Relaxed structures from a DFT study of BCl3 adsorbed on Mo(321)

They can include metastable forms and reference structures, such as a clean host or a free molecule. Learned potentials proposed many of the starting structures, and made any amorphous part.

A slab (BCl3Mo66), relaxed in rev-vdW-DF2 with the first 30 atoms held:
70
Lattice="9.9571 0 0 -1.9914 11.1768 0 0 0 25" pbc="T T F"
Mo 0 0 6
Mo 7.966 1.863 6
Mo 5.974 3.726 6
Mo 3.983 5.588 6
Mo 1.991 7.451 6
Mo 0 9.314 6
Mo 2.987 0.532 6.841
Mo 0.996 2.395 6.841
Mo 8.961 4.258 6.841
Mo 6.97 6.121 6.841
Mo 4.978 7.983 6.841
Mo 2.987 9.846 6.841
Mo 5.974 1.065 7.683
Mo 3.983 2.927 7.683
Mo 1.991 4.79 7.683
Mo 0 6.653 7.683
Mo 7.966 8.516 7.683
Mo 5.974 10.379 7.683
Mo 8.961 1.597 8.525
Mo 6.97 3.46 8.525
Mo 4.978 5.322 8.525
Mo 2.987 7.185 8.525
Mo 0.996 9.048 8.525
Mo -0.996 10.911 8.525
Mo 3.983 0.266 9.366
Mo 1.991 2.129 9.366
Mo 0 3.992 9.366
Mo 7.966 5.854 9.366
Mo 5.974 7.717 9.366
Mo 3.983 9.58 9.366
Mo 6.995 0.793 10.213
Mo 5.002 2.656 10.214
Mo 3.01 4.516 10.217
Mo 1.017 6.373 10.21
Mo -0.978 8.243 10.222
Mo 6.994 10.11 10.217
Mo 0.044 1.305 11.066
Mo 8.011 3.174 11.07
Mo 6.019 5.038 11.069
Mo 4.019 6.901 11.068
Mo 2.03 8.751 11.078
Mo 0.04 10.62 11.071
Mo 3.029 1.835 11.901
Mo 1.033 3.697 11.911
Mo -0.973 5.573 11.886
Mo 6.983 7.434 11.876
Mo 5.009 9.301 11.91
Mo 3.025 11.15 11.918
Mo 0.001 7.962 12.722
Mo 7.965 9.825 12.747
Mo 7.995 0.535 12.774
Mo 6.011 2.396 12.754
Mo 4.02 4.246 12.771
Mo 2.001 6.078 12.764
Mo 0.981 1.066 13.484
Mo 8.963 2.968 13.489
Mo 6.979 4.841 13.484
Mo 4.949 6.689 13.476
Mo 2.946 8.485 13.515
Mo 0.976 10.422 13.534
Mo 3.984 1.596 14.223
Mo 2.008 3.389 14.235
Mo 5.951 9.057 14.213
Mo 3.986 10.929 14.214
Mo 0.076 5.283 14.303
Mo 7.984 7.164 14.259
B -0.066 7.388 15.597
Cl 1.299 8.822 15.594
Cl 0.708 6.002 16.647
Cl 8.407 8.087 16.583

A slab (BCl3Mo66), relaxed in rev-vdW-DF2 with the first 30 atoms held:
70
Lattice="9.9571 0 0 -1.9914 11.1768 0 0 0 25" pbc="T T F"
Mo 0 0 6
Mo 7.966 1.863 6
Mo 5.974 3.726 6
Mo 3.983 5.588 6
Mo 1.991 7.451 6
Mo 0 9.314 6
Mo 2.987 0.532 6.841
Mo 0.996 2.395 6.841
Mo 8.961 4.258 6.841
Mo 6.97 6.121 6.841
Mo 4.978 7.983 6.841
Mo 2.987 9.846 6.841
Mo 5.974 1.065 7.683
Mo 3.983 2.927 7.683
Mo 1.991 4.79 7.683
Mo 0 6.653 7.683
Mo 7.966 8.516 7.683
Mo 5.974 10.379 7.683
Mo 8.961 1.597 8.525
Mo 6.97 3.46 8.525
Mo 4.978 5.322 8.525
Mo 2.987 7.185 8.525
Mo 0.996 9.048 8.525
Mo -0.996 10.911 8.525
Mo 3.983 0.266 9.366
Mo 1.991 2.129 9.366
Mo 0 3.992 9.366
Mo 7.966 5.854 9.366
Mo 5.974 7.717 9.366
Mo 3.983 9.58 9.366
Mo 6.996 0.794 10.224
Mo 4.999 2.65 10.217
Mo 3.008 4.515 10.212
Mo 1.018 6.38 10.21
Mo -0.97 8.246 10.217
Mo 6.996 10.108 10.217
Mo 0.046 1.302 11.072
Mo 8.01 3.163 11.074
Mo 6.016 5.023 11.074
Mo 4.022 6.889 11.068
Mo 2.036 8.761 11.061
Mo 0.043 10.633 11.079
Mo 3.015 1.855 11.899
Mo 1.022 3.703 11.885
Mo -0.959 5.58 11.9
Mo 7.007 7.425 11.898
Mo 5.017 9.29 11.898
Mo 3.031 11.166 11.916
Mo 7.999 0.51 12.765
Mo 5.995 2.365 12.804
Mo 4.001 4.221 12.765
Mo 2.01 6.108 12.757
Mo 0.029 7.968 12.769
Mo 8.001 9.833 12.752
Mo 8.95 2.968 13.453
Mo 6.932 4.817 13.481
Mo 4.938 6.665 13.479
Mo 2.966 8.52 13.481
Mo 1.01 10.395 13.461
Mo 0.984 1.071 13.569
Mo 2.008 3.463 14.244
Mo -0.023 5.338 14.217
Mo 7.927 7.157 14.218
Mo 5.962 9.011 14.214
Mo 4.012 10.855 14.229
Mo 4.022 1.538 14.314
B 2.13 1.893 15.955
Cl 0.767 0.629 16.153
Cl 1.593 3.567 16.742
Cl 3.708 1.317 16.826

A slab (BCl3Mo66), relaxed in rev-vdW-DF2 with the first 30 atoms held:
70
Lattice="9.9571 0 0 -1.9914 11.1768 0 0 0 25" pbc="T T F"
Mo 0 0 6
Mo 7.966 1.863 6
Mo 5.974 3.726 6
Mo 3.983 5.588 6
Mo 1.991 7.451 6
Mo 0 9.314 6
Mo 2.987 0.532 6.841
Mo 0.996 2.395 6.841
Mo 8.961 4.258 6.841
Mo 6.97 6.121 6.841
Mo 4.978 7.983 6.841
Mo 2.987 9.846 6.841
Mo 5.974 1.065 7.683
Mo 3.983 2.927 7.683
Mo 1.991 4.79 7.683
Mo 0 6.653 7.683
Mo 7.966 8.516 7.683
Mo 5.974 10.379 7.683
Mo 8.961 1.597 8.525
Mo 6.97 3.46 8.525
Mo 4.978 5.322 8.525
Mo 2.987 7.185 8.525
Mo 0.996 9.048 8.525
Mo -0.996 10.911 8.525
Mo 3.983 0.266 9.366
Mo 1.991 2.129 9.366
Mo 0 3.992 9.366
Mo 7.966 5.854 9.366
Mo 5.974 7.717 9.366
Mo 3.983 9.58 9.366
Mo 6.995 0.794 10.217
Mo 5.004 2.657 10.224
Mo 3.008 4.512 10.218
Mo 1.017 6.378 10.213
Mo -0.973 8.243 10.21
Mo 6.996 10.109 10.217
Mo 0.043 1.319 11.079
Mo 8.012 3.164 11.072
Mo 6.018 5.027 11.074
Mo 4.024 6.886 11.074
Mo 2.03 8.752 11.067
Mo 0.044 10.624 11.061
Mo 3.03 1.852 11.917
Mo 1.023 3.718 11.9
Mo -0.97 5.565 11.886
Mo 7.007 7.443 11.9
Mo 5.016 9.287 11.898
Mo 3.025 11.152 11.897
Mo 8.001 0.519 12.752
Mo 6.007 2.373 12.765
Mo 4.003 4.228 12.805
Mo 2.009 6.084 12.765
Mo 0.018 7.971 12.757
Mo 7.995 9.83 12.769
Mo 1.01 1.081 13.461
Mo 6.957 4.831 13.453
Mo 4.941 6.68 13.481
Mo 2.946 8.528 13.479
Mo 0.975 10.383 13.481
Mo 8.95 2.934 13.57
Mo 4.012 1.541 14.229
Mo 0.013 5.324 14.244
Mo 7.942 7.202 14.218
Mo 5.935 9.019 14.217
Mo 3.97 10.874 14.214
Mo 2.031 3.401 14.314
B 0.128 3.754 15.953
Cl 8.729 2.482 16.148
Cl -0.419 5.423 16.741
Cl 1.709 3.185 16.825

A slab (BCl3Mo66), relaxed in rev-vdW-DF2 with the first 30 atoms held:
70
Lattice="9.9571 0 0 -1.9914 11.1768 0 0 0 25" pbc="T T F"
Mo 0 0 6
Mo 7.966 1.863 6
Mo 5.974 3.726 6
Mo 3.983 5.588 6
Mo 1.991 7.451 6
Mo 0 9.314 6
Mo 2.987 0.532 6.841
Mo 0.996 2.395 6.841
Mo 8.961 4.258 6.841
Mo 6.97 6.121 6.841
Mo 4.978 7.983 6.841
Mo 2.987 9.846 6.841
Mo 5.974 1.065 7.683
Mo 3.983 2.927 7.683
Mo 1.991 4.79 7.683
Mo 0 6.653 7.683
Mo 7.966 8.516 7.683
Mo 5.974 10.379 7.683
Mo 8.961 1.597 8.525
Mo 6.97 3.46 8.525
Mo 4.978 5.322 8.525
Mo 2.987 7.185 8.525
Mo 0.996 9.048 8.525
Mo -0.996 10.911 8.525
Mo 3.983 0.266 9.366
Mo 1.991 2.129 9.366
Mo 0 3.992 9.366
Mo 7.966 5.854 9.366
Mo 5.974 7.717 9.366
Mo 3.983 9.58 9.366
Mo 6.985 0.796 10.214
Mo 5 2.667 10.213
Mo 3.01 4.525 10.214
Mo 1.021 6.389 10.216
Mo -0.993 8.239 10.219
Mo 6.985 10.106 10.216
Mo 2.01 8.763 11.031
Mo 0.034 1.3 11.066
Mo 8.004 3.168 11.063
Mo 6.018 5.039 11.069
Mo 4.023 6.906 11.076
Mo 0.027 10.614 11.068
Mo 2.98 11.176 11.846
Mo 3.02 1.845 11.893
Mo 1.035 3.702 11.895
Mo -0.955 5.565 11.898
Mo 6.994 7.464 11.938
Mo 4.982 9.33 11.912
Mo 7.946 0.498 12.751
Mo 5.987 2.36 12.762
Mo 3.999 4.246 12.762
Mo 2.019 6.104 12.758
Mo 0.026 7.962 12.759
Mo 7.95 9.815 12.785
Mo 0.947 1.082 13.468
Mo 8.928 2.939 13.469
Mo 6.963 4.818 13.481
Mo 5.007 6.667 13.499
Mo 2.999 8.585 13.489
Mo 0.995 10.411 13.466
Mo 3.991 1.559 14.223
Mo 1.968 3.419 14.212
Mo 0.006 5.269 14.22
Mo 8.01 7.116 14.282
Mo 3.963 10.95 14.336
Mo 6.027 9.109 14.48
B 4.155 7.933 15.21
Cl 7.456 8.191 16.338
Cl 5.334 10.778 16.289
Cl 3.907 7.536 16.896

A slab (BCl3Mo66), relaxed in rev-vdW-DF2 with the first 30 atoms held:
70
Lattice="9.9571 0 0 -1.9914 11.1768 0 0 0 25" pbc="T T F"
Mo 0 0 6
Mo 7.966 1.863 6
Mo 5.974 3.726 6
Mo 3.983 5.588 6
Mo 1.991 7.451 6
Mo 0 9.314 6
Mo 2.987 0.532 6.841
Mo 0.996 2.395 6.841
Mo 8.961 4.258 6.841
Mo 6.97 6.121 6.841
Mo 4.978 7.983 6.841
Mo 2.987 9.846 6.841
Mo 5.974 1.065 7.683
Mo 3.983 2.927 7.683
Mo 1.991 4.79 7.683
Mo 0 6.653 7.683
Mo 7.966 8.516 7.683
Mo 5.974 10.379 7.683
Mo 8.961 1.597 8.525
Mo 6.97 3.46 8.525
Mo 4.978 5.322 8.525
Mo 2.987 7.185 8.525
Mo 0.996 9.048 8.525
Mo -0.996 10.911 8.525
Mo 3.983 0.266 9.366
Mo 1.991 2.129 9.366
Mo 0 3.992 9.366
Mo 7.966 5.854 9.366
Mo 5.974 7.717 9.366
Mo 3.983 9.58 9.366
Mo 6.997 0.798 10.216
Mo 4.993 2.664 10.23
Mo 3.003 4.51 10.183
Mo 1.017 6.386 10.214
Mo -0.974 8.246 10.212
Mo 6.991 10.106 10.216
Mo 0.041 1.31 11.073
Mo 8.002 3.18 11.079
Mo 6.017 5.04 11.083
Mo 4.029 6.882 11.06
Mo 2.035 8.761 11.064
Mo 0.045 10.622 11.067
Mo 3.014 1.848 11.921
Mo 1.024 3.724 11.876
Mo -0.954 5.574 11.904
Mo 7.008 7.417 11.914
Mo 5.023 9.295 11.905
Mo 3.033 11.153 11.895
Mo 6.011 2.341 12.747
Mo 2.004 6.096 12.732
Mo 7.993 0.519 12.779
Mo 3.971 4.235 12.782
Mo 0.014 7.959 12.767
Mo 7.995 9.83 12.767
Mo 0.975 1.097 13.461
Mo 9.007 2.946 13.465
Mo 4.963 6.693 13.535
Mo 2.95 8.564 13.457
Mo 0.974 10.406 13.483
Mo 6.943 4.809 13.582
Mo 0.042 5.283 14.222
Mo 7.965 7.172 14.226
Mo 5.981 9.061 14.224
Mo 3.962 10.874 14.239
Mo 3.976 1.487 14.278
Mo 2.015 3.524 14.332
B 4.693 4.727 14.826
Cl 6.036 3.765 15.766
Cl 4.159 6.143 15.961
Cl 2.818 2.304 16.331
